Relaxed surfaces of CuGaSe2 (P-4m2)

Miller indices refer to the conventional cell with roughly a = 4.0 Å, c = 5.5 Å. A slab's termination, or an adsorbate's site, needn't be the most stable one. Unless it was free, the lattice is the bulk crystal's, which may come from another functional.

A (112) slab (7 Cu, 7 Ga and 14 Se atoms), relaxed in r2SCAN+rVV10:
28
Lattice="5.5311 0 0 0 7.887 0 0 0 26.0298" pbc="T T F"
Se 1.44 4.016 6.75
Se 1.301 0.079 7.05
Cu 2.355 5.947 7.644
Ga 2.384 2.12 7.683
Cu 0.318 4.019 8.842
Ga 0 0.008 9.077
Se 4.292 2.124 9.127
Se 4.217 5.874 9.063
Cu 2.807 2.089 10.996
Se 1.413 4.029 11.007
Se 1.439 0.124 11.06
Ga 2.828 6.004 11.061
Cu 0.07 0.129 13.015
Se 4.19 2.06 12.961
Ga 0.025 4.073 13.015
Se 4.19 6.086 13.069
Se 1.439 0.134 14.969
Ga 2.828 2.141 14.969
Se 1.413 4.116 15.023
Cu 2.807 6.057 15.034
Se 4.292 6.021 16.903
Ga 0 0.251 16.953
Se 4.217 2.272 16.967
Cu 0.318 4.127 17.187
Ga 2.384 6.025 18.347
Cu 2.355 2.199 18.386
Se 1.301 0.18 18.98
Se 1.44 4.13 19.28

A (100) slab (8 Cu, 8 Ga and 16 Se atoms), relaxed in r2SCAN+rVV10:
32
Lattice="3.9111 0 0 0 11.245 0 0 0 29.7843" pbc="T T F"
Se 0 4.224 6.68
Ga 1.956 3.785 8.004
Cu 0 5.368 8.908
Se 1.956 6.826 8.853
Se 1.956 1.565 9.077
Cu 0 0.405 9.592
Ga 1.956 8.187 10.779
Se 0 9.705 10.842
Se 0 4.198 11.056
Ga 1.956 2.748 11.205
Cu 0 11.061 12.814
Se 1.956 6.936 12.89
Se 1.956 1.21 13.031
Cu 0 5.592 12.987
Ga 1.956 8.35 14.831
Se 0 4.18 14.916
Se 0 9.803 14.868
Ga 1.956 2.727 14.953
Se 1.956 6.833 16.753
Cu 0 11.214 16.797
Se 1.956 1.314 16.894
Cu 0 5.439 16.971
Ga 1.956 8.37 18.579
Se 0 9.821 18.728
Se 0 4.083 18.942
Ga 1.956 2.565 19.005
Cu 0 6.028 20.192
Se 1.956 7.188 20.707
Se 1.956 1.203 20.931
Cu 0 10.99 20.877
Ga 1.956 9.407 21.78
Se 0 9.846 23.104

A (001) slab (6 Cu, 6 Ga and 12 Se atoms), relaxed in r2SCAN+rVV10:
24
Lattice="5.5311 0 0 0 5.5311 0 0 0 31.0075" pbc="T T F"
Cu 0 0 8.164
Se 1.56 1.56 8.385
Se 3.971 3.971 8.385
Ga 2.766 0 9.856
Ga 0 2.766 9.856
Se 4.166 1.365 11.329
Se 1.365 4.166 11.329
Cu 0 0 12.725
Cu 2.766 2.766 12.656
Se 1.394 1.394 14.054
Se 4.137 4.137 14.054
Ga 2.766 0 15.504
Ga 0 2.766 15.504
Se 4.16 1.372 16.954
Se 1.372 4.16 16.954
Cu 2.766 2.766 18.282
Cu 0 0 18.352
Se 1.401 1.401 19.678
Se 4.13 4.13 19.678
Ga 2.766 0 21.151
Ga 0 2.766 21.151
Se 4.326 1.205 22.623
Se 1.205 4.326 22.623
Cu 2.766 2.766 22.843

A (201) slab (14 Cu, 14 Ga and 28 Se atoms), relaxed in r2SCAN+rVV10 with the first 20 atoms held:
56
Lattice="7.8221 0 0 0 11.9057 0 0 0 26.6215" pbc="T T F"
Se 1.956 0.002 11.212
Se 5.867 0.002 11.212
Ga 1.956 7.323 11.688
Ga 5.867 7.323 11.688
Se 0 8.692 12.164
Se 3.911 8.692 12.164
Cu 0 4.026 12.611
Cu 3.911 4.026 12.611
Se 1.956 5.312 13.059
Se 5.867 5.312 13.059
Ga 1.956 0.728 13.535
Ga 5.867 0.728 13.535
Se 0 2.097 14.011
Se 3.911 2.097 14.011
Cu 0 9.336 14.458
Cu 3.911 9.336 14.458
Se 1.956 10.623 14.906
Se 5.867 10.623 14.906
Ga 1.956 6.039 15.382
Ga 5.867 6.039 15.382
Ga 5.867 8.213 7.136
Se 5.867 1.459 7.449
Se 1.956 1.556 7.421
Cu 0.046 0.267 7.72
Cu 3.865 0.267 7.72
Se 4.045 9.935 8.335
Se 7.688 9.935 8.335
Ga 1.956 8.977 8.633
Se 1.956 6.638 9.332
Se 5.867 6.718 9.363
Cu 3.958 5.444 9.505
Cu 7.775 5.444 9.505
Ga 1.956 1.959 9.738
Ga 5.867 1.965 9.743
Se 0.007 3.309 10.341
Se 3.904 3.309 10.341
Cu 0.004 10.594 10.655
Cu 3.907 10.594 10.655
Se 0 7.397 15.899
Se 3.911 7.397 15.899
Cu 0 2.546 16.375
Cu 3.911 2.546 16.375
Se 1.956 3.99 16.732
Se 5.867 3.99 16.735
Ga 1.956 11.268 17.319
Ga 5.867 11.267 17.32
Se 0 0.717 17.874
Se 3.911 0.717 17.874
Cu 0.002 8.09 18.232
Cu 3.909 8.09 18.232
Ga 1.956 5.342 18.667
Ga 5.867 5.34 18.67
Se 1.956 9.341 18.73
Se 5.867 9.338 18.728
Se 0 6.085 19.801
Se 3.911 6.085 19.801

A (100) slab (4 Cu, 4 Ga and 8 Se atoms), relaxed in r2SCAN+rVV10 with the first 8 atoms held:
16
Lattice="3.9111 0 0 0 5.6225 0 0 0 27.8287" pbc="T T F"
Cu 0 0 10.981
Se 1.956 1.362 10.981
Ga 1.956 2.811 12.937
Se 0 4.26 12.937
Cu 0 0 14.892
Se 1.956 1.362 14.892
Ga 1.956 2.811 16.848
Se 0 4.26 16.848
Se 1.956 1.503 6.938
Cu 0 0.418 7.596
Ga 1.956 2.749 8.931
Se 0 4.215 9.056
Se 1.956 1.445 18.856
Cu 0 5.418 18.974
Ga 1.956 3.66 19.937
Se 0 4.383 21.177

A (301) slab (9 Cu, 9 Ga and 18 Se atoms), relaxed in r2SCAN+rVV10 with the first 12 atoms held:
36
Lattice="3.9111 0 0 0 17.315 0 0 0 24.6273" pbc="T T F"
Ga 1.956 1.413 10.88
Cu 0 10.071 10.88
Se 0 2.825 11.207
Se 1.956 11.398 11.188
Ga 1.956 6.891 12.15
Cu 0 15.548 12.15
Se 0 8.302 12.477
Se 1.956 16.875 12.458
Cu 0 3.71 13.42
Ga 1.956 12.368 13.42
Se 1.956 5.037 13.728
Se 0 13.779 13.747
Se 0 3.991 6.968
Se 1.956 12.606 7.235
Cu 0 11.474 7.708
Ga 1.956 3.109 8.101
Se 0 9.24 8.325
Se 1.956 0.667 8.566
Cu 0 16.746 8.918
Cu 0 4.39 9.384
Ga 1.956 8.356 9.442
Ga 1.956 13.254 9.486
Se 1.956 5.955 9.897
Se 0 14.676 9.948
Ga 1.956 0.319 14.8
Cu 0 9.24 14.772
Se 0 1.808 14.956
Se 1.956 10.658 15.087
Ga 1.956 6.09 16.002
Cu 0 14.463 16.092
Se 0 7.497 16.361
Se 1.956 15.892 16.391
Cu 0 3.375 16.701
Ga 1.956 12.52 16.668
Se 1.956 4.306 17.571
Se 0 12.878 17.999

A (113) slab (14 Cu, 14 Ga and 28 Se atoms), relaxed in r2SCAN+rVV10 with the first 22 atoms held:
56
Lattice="10.3969 0 0 -2.9425 10.6636 0 0 0 25.0003" pbc="T T F"
Se 7.455 0.623 10.525
Se 5.984 5.955 10.525
Ga 8.239 5.142 10.949
Ga 6.768 10.474 10.949
Se 0.833 1.664 11.372
Se -0.639 6.996 11.372
Cu 3.041 0.839 11.724
Cu 1.569 6.171 11.724
Se 4.513 2.68 12.076
Se 3.042 8.012 12.076
Ga 6.768 1.867 12.5
Ga 5.296 7.199 12.5
Se 8.287 3.721 12.924
Se 6.816 9.053 12.924
Cu 0.098 2.896 13.276
Cu -1.373 8.228 13.276
Se 1.57 4.737 13.628
Se 0.099 10.068 13.628
Ga 3.825 3.924 14.052
Ga 2.354 9.256 14.052
Se 6.816 0.446 14.475
Se 5.344 5.778 14.475
Se 1.631 2.218 7.39
Se -0.017 7.239 7.426
Se 3.723 8.32 7.85
Cu 0.577 0.339 7.933
Se 5.37 2.955 7.93
Ga 2.067 6.795 8.386
Ga 3.672 1.499 8.47
Se 8.933 4.086 8.894
Se 7.392 9.149 8.992
Cu 7.28 2.462 9.122
Cu 5.517 7.67 9.063
Ga 0.692 3.207 9.448
Ga -0.693 8.385 9.362
Se 2.407 4.925 9.863
Se 0.899 10.226 9.861
Cu 4.659 3.925 9.993
Cu 3.186 9.261 9.988
Cu 7.522 4.728 15.004
Cu 6.05 10.039 15.016
Se 0.027 1.384 15.122
Se -1.422 6.736 15.155
Ga 2.385 0.823 15.543
Ga 0.88 5.932 15.645
Cu 6.043 2.128 15.877
Cu 4.839 7.479 15.939
Se 2.479 7.775 16.001
Se 3.786 2.676 16.106
Ga -0.728 3.151 16.579
Ga -2.186 8.501 16.572
Se 7.444 3.522 17.06
Cu 1.036 9.08 17.078
Se 6.028 8.962 17.162
Se 0.83 4.591 17.57
Se -0.81 10.18 17.627

A (311) slab (9 Cu, 9 Ga and 18 Se atoms), relaxed in r2SCAN+rVV10 with the first 14 atoms held:
36
Lattice="6.849 0 0 -0.1489 10.3958 0 0 0 24.7185" pbc="T T F"
Ga 5.658 5.182 10.401
Se 6.702 9.659 10.694
Cu 4.467 8.892 11.005
Se 5.731 2.928 11.316
Ga 3.425 2.207 11.609
Se 4.468 6.684 11.902
Cu 2.233 5.918 12.213
Se 3.348 10.349 12.524
Ga 1.042 9.628 12.817
Se 2.235 3.709 13.11
Cu 0 2.943 13.421
Se 1.115 7.374 13.732
Ga 5.658 6.653 14.025
Se 0.002 0.735 14.317
Se 6.57 8.801 7.081
Se 5.93 0.876 7.484
Cu 5.003 7.395 7.927
Se 4.764 5.103 8.185
Ga 3.905 0.589 8.663
Se 3.256 8.686 8.876
Cu 2.708 4.5 9.064
Ga 0.875 8.166 9.14
Se 2.272 2.194 9.42
Cu 6.586 1.419 9.67
Se 1.131 5.911 10.058
Cu 4.403 10.351 14.732
Se 5.687 4.382 14.889
Ga 3.319 3.734 15.337
Se 4.479 8.112 15.518
Cu 2.184 7.305 15.973
Ga 1.613 0.282 16.06
Se 3.606 1.507 16.289
Cu 0.265 5.155 16.541
Se 2.479 5.146 17.013
Ga 6.201 7.222 17.292
Se 1.228 8.942 17.545

A (113) slab (14 Cu, 14 Ga and 28 Se atoms), relaxed in r2SCAN+rVV10:
56
Lattice="5.5311 0 0 0 20.0446 0 0 0 25.0003" pbc="T T F"
Se 3.927 2.143 7.394
Se 1.362 11.9 7.444
Se 1.425 15.836 7.814
Se 4.187 5.987 7.888
Cu 5.444 0.62 7.972
Ga 2.357 13.779 8.383
Ga 5.105 3.976 8.484
Se 4.04 9.676 8.881
Cu 5.188 7.657 9.141
Cu 2.527 17.35 9.095
Se 1.498 19.538 9.068
Ga 0.001 11.501 9.332
Ga 2.743 1.559 9.454
Se 4.284 13.6 9.815
Se 1.498 3.629 9.868
Cu 0.344 15.468 9.903
Cu 3.12 5.519 9.965
Se 1.501 7.318 10.516
Se 4.309 17.3 10.55
Ga 2.816 9.344 10.911
Ga 0.012 19.335 11.043
Se 4.177 1.278 11.406
Se 1.386 11.261 11.367
Cu 2.817 13.151 11.63
Cu 0.039 3.203 11.711
Se 1.46 15.093 12.031
Se 4.194 5.104 12.087
Ga 0.124 7.021 12.5
Ga 2.854 17.043 12.5
Se 4.194 8.937 12.913
Se 1.46 18.993 12.969
Cu 0.039 10.838 13.29
Cu 2.817 0.89 13.37
Se 1.386 2.781 13.633
Se 4.177 12.764 13.594
Ga 0.012 14.751 13.957
Ga 2.816 4.697 14.089
Se 1.501 6.723 14.484
Se 4.309 16.786 14.45
Cu 3.12 8.522 15.035
Se 1.498 10.412 15.132
Cu 0.344 18.618 15.097
Se 4.284 0.441 15.185
Ga 2.743 12.483 15.547
Ga 0.001 2.54 15.668
Cu 5.188 6.384 15.859
Se 1.498 14.548 15.932
Cu 2.527 16.736 15.906
Se 4.04 4.366 16.119
Ga 5.105 10.066 16.516
Ga 2.357 0.263 16.618
Cu 5.444 13.422 17.028
Se 4.187 8.055 17.112
Se 1.425 18.25 17.186
Se 1.362 2.141 17.557
Se 3.927 11.899 17.606

A (210) slab (7 Cu, 7 Ga and 14 Se atoms), relaxed in r2SCAN+rVV10 with the first 12 atoms held:
28
Lattice="5.6225 0 0 0 8.7454 0 0 0 27.2581" pbc="T T F"
Se 1.362 0 11.443
Ga 2.811 4.373 11.443
Se 4.26 2.624 12.317
Cu 0 6.996 12.317
Ga 2.811 0.875 13.192
Se 1.362 5.247 13.192
Cu 0 3.498 14.066
Se 4.26 7.871 14.066
Se 1.362 1.749 14.941
Ga 2.811 6.122 14.941
Cu 0 0 15.815
Se 4.26 4.373 15.815
Se 1.792 6.787 7.818
Cu 0.031 8.07 8.386
Se 4.172 0.994 8.741
Cu 0.442 5.608 9.262
Ga 2.885 7.957 9.608
Se 1.453 3.518 9.694
Cu 0.025 1.785 10.469
Se 4.24 6.132 10.622
Ga 2.752 2.599 16.681
Se 1.391 6.985 16.719
Se 4.366 1.04 17.639
Cu 0.029 5.175 17.71
Ga 3.286 7.737 17.956
Se 1.539 3.482 18.577
Ga 3.929 4.073 19.096
Se 4.448 6.5 19.524

A (210) slab (14 Cu, 14 Ga and 28 Se atoms), relaxed in r2SCAN+rVV10:
56
Lattice="8.7454 0 0 0 11.245 0 0 0 26.3836" pbc="T T F"
Se 5.762 10.372 7.221
Ga 1.363 7.566 7.466
Se 7.41 0.923 7.779
Se 7.67 6.954 7.779
Cu 3.825 10.764 8.348
Cu 2.84 5.979 8.49
Se 1.63 4.045 8.554
Ga 6.323 8.567 8.828
Se 1.698 9.914 8.781
Cu 0.133 5.693 9.445
Ga 6.322 2.156 9.499
Cu 8.638 0.154 9.665
Se 4.094 1.447 9.68
Se 4.418 7.179 9.699
Ga 2.425 3.064 10.53
Se 7.04 4.22 10.497
Ga 2.616 8.593 10.566
Se 7.05 9.905 10.709
Cu 5.278 0.174 11.324
Cu 5.275 5.632 11.348
Se 0.813 1.452 11.447
Se 0.887 7.028 11.379
Se 3.482 4.342 12.287
Se 3.514 10.024 12.314
Ga 7.858 2.904 12.4
Ga 7.941 8.433 12.395
Cu 1.741 0.117 13.199
Se 6.118 1.384 13.22
Cu 1.757 5.74 13.184
Se 6.126 7.007 13.163
Ga 4.303 2.811 13.988
Ga 4.386 8.526 13.984
Se 8.729 4.402 14.069
Se 0.016 9.964 14.097
Se 2.685 7.074 14.937
Cu 6.969 0.009 15.035
Se 2.611 1.406 15.005
Cu 6.966 5.796 15.06
Se 5.194 4.283 15.675
Ga 0.882 2.97 15.818
Ga 1.073 8.687 15.853
Se 5.203 9.843 15.886
Se 7.825 1.557 16.685
Cu 3.606 5.777 16.719
Se 8.15 7.069 16.704
Cu 3.365 0.07 16.939
Ga 5.922 7.778 16.885
Ga 5.921 2.945 17.556
Se 1.8 4.292 17.602
Se 1.868 9.667 17.829
Cu 0.658 0.356 17.893
Cu 8.418 5.141 18.035
Se 4.573 1.332 18.605
Se 4.834 6.545 18.604
Ga 2.135 1.944 18.918
Se 6.481 4.749 19.162
